Relaxed surfaces of Mg4Rh3GaPt (Amm2)

Miller indices refer to the conventional cell with roughly a = 4.3 Å, b = 4.3 Å, c = 28.9 Å. A slab's termination, or an adsorbate's site, needn't be the most stable one. Unless it was free, the lattice is the bulk crystal's, which may come from another functional.

A (001) slab (2 Ga, 8 Mg, 2 Pt and 6 Rh atoms), relaxed in RPBE with the first 12 atoms held:
18
Lattice="4.4318 0 0 0 4.4329 0 0 0 26.7643" pbc="T T F"
Mg 2.216 0 5.948
Mg 0 2.216 5.949
Rh 0 0 7.428
Rh 2.216 2.216 7.429
Mg 2.216 0 8.953
Ga 0 2.216 8.962
Rh 0 0 10.492
Rh 2.216 2.216 10.488
Ga 2.216 0 11.983
Mg 0 2.216 12.012
Rh 0 0 13.531
Pt 2.216 2.216 13.553
Mg 2.216 0 15.162
Mg 0 2.216 15.16
Pt 0 0 16.8
Rh 2.216 2.216 16.826
Mg 2.216 0 18.279
Mg 0 2.216 18.279

A (001) slab with H added as an adsorbate (4 Ga, 1 H, 16 Mg, 4 Pt and 12 Rh atoms), relaxed in RPBE with the first 24 atoms held:
37
Lattice="4.4318 4.4329 0 -4.4318 4.4329 0 0 0 26.7643" pbc="T T F"
Mg 0 2.216 5.969
Mg -2.216 4.433 5.968
Mg 2.216 4.433 5.968
Mg 0 6.649 5.969
Pt 0 0 7.448
Rh -2.216 2.216 7.423
Rh 2.216 2.216 7.423
Pt 0 4.433 7.448
Mg 0 2.216 9.086
Mg -2.216 4.433 9.083
Mg 2.216 4.433 9.083
Mg 0 6.649 9.086
Rh 0 0 10.733
Pt -2.216 2.216 10.711
Pt 2.216 2.216 10.711
Rh 0 4.433 10.733
Mg 0 2.216 12.252
Ga -2.216 4.433 12.281
Ga 2.216 4.433 12.281
Mg 0 6.649 12.252
Rh 0 0 13.772
Rh -2.216 2.216 13.777
Rh 2.216 2.216 13.777
Rh 0 4.433 13.772
Ga 0 2.22 15.283
Mg -2.225 4.433 15.299
Mg 2.225 4.433 15.299
Ga 0 6.645 15.283
Rh -2.216 2.216 16.818
Rh 2.216 2.217 16.818
Rh 0 4.433 16.795
Rh 0 0 16.903
Mg 0 2.269 18.294
Mg -2.157 4.433 18.3
Mg 2.158 4.433 18.3
Mg 0 6.597 18.294
H 0 0 18.586

A (001) slab with H added as an adsorbate (4 Ga, 1 H, 16 Mg, 4 Pt and 12 Rh atoms), relaxed in RPBE with the first 24 atoms held:
37
Lattice="4.4318 4.4329 0 -4.4318 4.4329 0 0 0 26.7643" pbc="T T F"
Mg 0 2.216 5.949
Mg -2.216 4.433 5.948
Mg 2.216 4.433 5.948
Mg 0 6.649 5.949
Rh 0 0 7.428
Rh -2.216 2.216 7.429
Rh 2.216 2.216 7.429
Rh 0 4.433 7.428
Ga 0 2.216 8.962
Mg -2.216 4.433 8.953
Mg 2.216 4.433 8.953
Ga 0 6.649 8.962
Rh 0 0 10.492
Rh -2.216 2.216 10.488
Rh 2.216 2.216 10.488
Rh 0 4.433 10.492
Mg 0 2.216 12.012
Ga -2.216 4.433 11.983
Ga 2.216 4.433 11.983
Mg 0 6.649 12.012
Rh 0 0 13.531
Rh 0 4.433 13.531
Pt -2.216 2.216 13.553
Pt 2.216 2.216 13.553
Mg -0.004 2.216 15.147
Mg -2.216 4.429 15.149
Mg 2.216 4.437 15.148
Mg 0.004 6.649 15.147
Pt 0 0 16.786
Rh 2.216 2.216 16.784
Pt 0 4.433 16.786
Rh -2.216 2.216 16.902
Mg 0.056 2.217 18.286
Mg 2.216 4.377 18.287
Mg -2.216 4.488 18.286
Mg -0.055 6.649 18.286
H -2.215 2.217 18.596

A (001) slab with CO added as an adsorbate (1 C, 4 Ga, 16 Mg, 1 O, 4 Pt and 12 Rh atoms), relaxed in RPBE with the first 24 atoms held:
38
Lattice="4.4318 4.4329 0 -4.4318 4.4329 0 0 0 26.7643" pbc="T T F"
Mg 0 2.216 5.949
Mg -2.216 4.433 5.948
Mg 2.216 4.433 5.948
Mg 0 6.649 5.949
Rh 0 0 7.428
Rh -2.216 2.216 7.429
Rh 2.216 2.216 7.429
Rh 0 4.433 7.428
Ga 0 2.216 8.962
Mg -2.216 4.433 8.953
Mg 2.216 4.433 8.953
Ga 0 6.649 8.962
Rh 0 0 10.492
Rh -2.216 2.216 10.488
Rh 2.216 2.216 10.488
Rh 0 4.433 10.492
Mg 0 2.216 12.012
Ga -2.216 4.433 11.983
Ga 2.216 4.433 11.983
Mg 0 6.649 12.012
Rh 0 0 13.531
Rh 0 4.433 13.531
Pt -2.216 2.216 13.553
Pt 2.216 2.216 13.553
Mg 0 2.216 15.167
Mg -2.216 4.433 15.169
Mg 2.216 4.433 15.169
Mg 0 6.649 15.175
Pt 0 0.02 16.812
Rh -2.202 2.217 16.826
Rh 2.202 2.217 16.825
Pt 0 4.412 16.813
Mg -2.217 4.433 18.3
Mg 2.216 4.433 18.3
Mg 0 6.65 18.275
Mg 0 2.216 18.389
C -0.002 2.208 20.671
O -0.005 2.207 21.826

A (001) slab with CO added as an adsorbate (1 C, 4 Ga, 16 Mg, 1 O, 4 Pt and 12 Rh atoms), relaxed in RPBE with the first 24 atoms held:
38
Lattice="4.4318 4.4329 0 -4.4318 4.4329 0 0 0 26.7643" pbc="T T F"
Mg 0 2.216 5.969
Mg -2.216 4.433 5.968
Mg 2.216 4.433 5.968
Mg 0 6.649 5.969
Pt 0 0 7.448
Rh -2.216 2.216 7.423
Rh 2.216 2.216 7.423
Pt 0 4.433 7.448
Mg 0 2.216 9.086
Mg -2.216 4.433 9.083
Mg 2.216 4.433 9.083
Mg 0 6.649 9.086
Rh 0 0 10.733
Pt -2.216 2.216 10.711
Pt 2.216 2.216 10.711
Rh 0 4.433 10.733
Mg 0 2.216 12.252
Ga -2.216 4.433 12.281
Ga 2.216 4.433 12.281
Mg 0 6.649 12.252
Rh 0 0 13.772
Rh -2.216 2.216 13.777
Rh 2.216 2.216 13.777
Rh 0 4.433 13.772
Ga 0 2.216 15.324
Mg -2.216 4.433 15.317
Mg 2.216 4.433 15.317
Ga 0 6.649 15.324
Rh 0 0.012 16.834
Rh -2.204 2.217 16.835
Rh 2.204 2.217 16.834
Rh 0 4.421 16.835
Mg -2.217 4.434 18.323
Mg 2.215 4.433 18.323
Mg 0 6.649 18.312
Mg 0.001 2.217 18.416
C 0.003 2.199 20.718
O 0.003 2.186 21.871

A (001) slab with CO added as an adsorbate (1 C, 4 Ga, 16 Mg, 1 O, 4 Pt and 12 Rh atoms), relaxed in RPBE with the first 24 atoms held:
38
Lattice="4.4318 4.4329 0 -4.4318 4.4329 0 0 0 26.7643" pbc="T T F"
Mg 0 2.216 5.969
Mg -2.216 4.433 5.968
Mg 2.216 4.433 5.968
Mg 0 6.649 5.969
Pt 0 0 7.448
Rh -2.216 2.216 7.423
Rh 2.216 2.216 7.423
Pt 0 4.433 7.448
Mg 0 2.216 9.086
Mg -2.216 4.433 9.083
Mg 2.216 4.433 9.083
Mg 0 6.649 9.086
Rh 0 0 10.733
Pt -2.216 2.216 10.711
Pt 2.216 2.216 10.711
Rh 0 4.433 10.733
Mg 0 2.216 12.252
Ga -2.216 4.433 12.281
Ga 2.216 4.433 12.281
Mg 0 6.649 12.252
Rh 0 0 13.772
Rh -2.216 2.216 13.777
Rh 2.216 2.216 13.777
Rh 0 4.433 13.772
Ga 0 2.224 15.262
Mg -2.26 4.433 15.301
Mg 2.26 4.433 15.301
Ga 0 6.642 15.262
Rh 0 4.433 16.74
Rh -2.216 2.216 16.803
Rh 2.216 2.216 16.803
Rh 0 0 17.218
Mg 0 2.37 18.306
Mg -2.052 4.433 18.32
Mg 2.052 4.433 18.32
Mg 0 6.496 18.306
C 0 0 19.091
O 0 0 20.301
